Relaxed structures from a DFT study of N on O's site in amorphous In-Ga-Zn oxide (In:Ga:Zn = 2:1:1)

They can include metastable forms and reference structures, such as a clean host or a free molecule. Learned potentials proposed many of the starting structures, and made any amorphous part.

A periodic cell (Ga18In36NO98Zn18, charge -1), relaxed in HSE06:
171
Lattice="12.996 0 0 0 12.996 0 0 0 12.996" pbc="T T T"
In 0.834 6.712 0.032
O 3.324 1.145 0.051
O 10.412 2.254 0.14
O 2.97 6.329 0.093
O 5.316 8.39 0.073
Zn 4.169 11.625 0.136
O 10.971 12.516 0.247
In 10.475 6.462 0.413
O 8.38 12.646 0.425
In 7.338 8.579 0.513
O 5.541 12.852 0.791
In 12.088 3.55 0.964
In 4.82 6.689 1.121
O 9.106 7.799 1.138
Ga 9.751 0.732 1.194
O 1.073 10.406 1.204
Zn 8.738 3.8 1.266
Zn 5.921 3.91 1.37
Zn 2.52 4.416 1.381
Ga 2.556 9.044 1.439
O 0.618 5.048 1.514
O 8.204 1.971 1.562
O 10.452 4.697 1.737
O 1.135 0.392 1.849
O 3.699 10.643 1.842
Zn 7.028 12.006 1.765
In 4.261 1.212 1.919
O 1.156 7.843 1.892
O 7.027 10.134 1.894
O 11.575 7.321 2.071
O 6.479 7.443 2.307
O 4.148 5.198 2.418
O 3.807 8.084 2.469
O 2.789 2.841 2.568
O 7.376 4.529 2.553
In 12.796 9.426 2.609
O 10.862 10.159 2.592
In 2.094 11.774 2.679
O 12.188 2.437 2.788
In 5.33 9.457 2.79
O 5.497 2.546 2.901
In 9.89 8.321 2.932
O 10.053 0.377 2.999
In 0.133 6.375 3.201
In 1.136 1.882 3.388
Ga 7.227 6.17 3.408
In 7.424 1.95 3.482
O 6.838 12.908 3.472
O 3.337 0.271 3.64
Ga 10.177 4.91 3.555
Ga 10.829 1.818 3.848
Zn 4.182 3.698 3.752
O 9.101 6.377 3.752
Zn 10.191 11.481 3.829
Zn 3.627 6.573 3.894
O 0.974 10.654 3.912
O 9.605 3.237 4.165
O 11.753 5.267 4.382
O 1.792 6.13 4.432
O 12.838 8.184 4.505
O 5.854 10.153 4.676
O 9.605 8.931 4.865
Ga 6.844 11.761 4.903
O 0.967 3.118 5.107
O 1.028 0.531 5.215
N 6.715 6.649 5.171
O 4.149 4.719 5.34
O 3.63 7.942 5.284
O 8.678 11.632 5.252
O 11.455 11.287 5.421
Ga 2.929 0.411 5.48
O 7.433 2.254 5.503
O 11.012 1.363 5.612
Zn 8.65 7.321 5.639
In 11.486 9.091 5.816
In 0.537 11.519 5.755
In 2.061 4.639 5.885
In 1.614 7.874 5.889
In 5.579 8.373 5.874
O 2.773 11.676 6.098
Zn 12.854 1.998 6.237
Ga 11.696 5.562 6.208
O 5.831 12.49 6.292
Zn 10.308 12.698 6.335
In 9.254 3.058 6.404
In 6.08 5.125 6.484
O 10.552 6.984 6.486
O 3.771 1.559 6.655
In 5.891 1.603 6.697
O 0.372 6.099 6.727
Zn 8.893 10.309 6.702
O 7.583 8.861 6.78
O 0.606 9.576 6.768
O 11.116 4.035 7.015
O 8.106 4.669 7.088
In 4.379 11.344 7.314
O 4.704 9.303 7.617
O 5.473 3.544 7.744
O 10.566 9.553 7.673
O 2.257 4.458 7.909
O 9.44 12.078 7.949
O 5.936 6.76 8.014
O 2.268 7.469 7.961
O 12.787 1.967 8.14
O 12.722 11.968 8.077
O 9.79 2.138 8.194
Zn 10.535 7.687 8.274
O 7.048 1.369 8.43
Ga 7.238 8.031 8.35
In 3.564 3.077 8.612
In 1.121 10.428 8.62
Ga 11.374 3.092 8.713
In 0.995 5.989 8.75
Zn 8.536 5.282 8.829
Ga 3.603 8.371 8.784
O 2.381 12.193 8.838
O 8.808 7.246 9.062
In 11.005 11.137 9.069
In 0.899 0.594 9.178
O 5.133 11.67 9.212
In 8.835 0.682 9.33
Zn 6.642 3.053 9.493
O 12.056 7.184 9.477
Zn 5.784 0.39 9.55
O 12.578 4.49 9.551
Zn 5.372 5.908 9.643
O 7.393 9.242 9.673
O 2.677 9.65 9.769
O 4.916 2.018 9.984
O 2.11 2.253 10.034
O 9.957 4.653 9.96
O 7.012 4.881 10.132
O 4.122 4.594 10.28
O 4.311 7.52 10.318
O 12.815 10.087 10.259
Zn 3.417 11.463 10.327
O 11.121 2.494 10.542
Ga 11.364 5.703 10.544
O 10.22 12.56 10.538
O 10.253 9.682 10.606
In 6.593 10.781 10.664
Ga 8.778 8.365 10.77
Ga 11.764 8.539 10.833
O 7.196 12.738 10.816
O 1.417 5.837 10.87
O 8.194 2.181 10.95
In 0.815 3.605 11.034
O 0.257 0.04 11.101
Ga 9.606 3.317 11.318
O 10.38 7.234 11.425
Ga 3.121 5.484 11.49
O 4.792 10.521 11.591
In 4.026 2.581 11.736
Ga 4.191 8.754 11.702
In 11.511 0.904 11.757
O 7.615 7.296 11.759
Ga 7.327 5.503 11.87
In 1.047 10.169 12.049
O 8.099 9.972 12.056
O 2.44 11.755 12.079
In 9.604 11.349 12.184
O 11.997 5.295 12.317
O 12.824 8.388 12.316
O 2.557 3.871 12.404
O 8.863 4.643 12.501
In 7.079 1.079 12.551
O 0.169 2.363 12.601
O 2.596 8.861 12.577
In 1.406 0.547 12.789
O 5.73 2.57 12.932
O 5.865 5.301 12.941
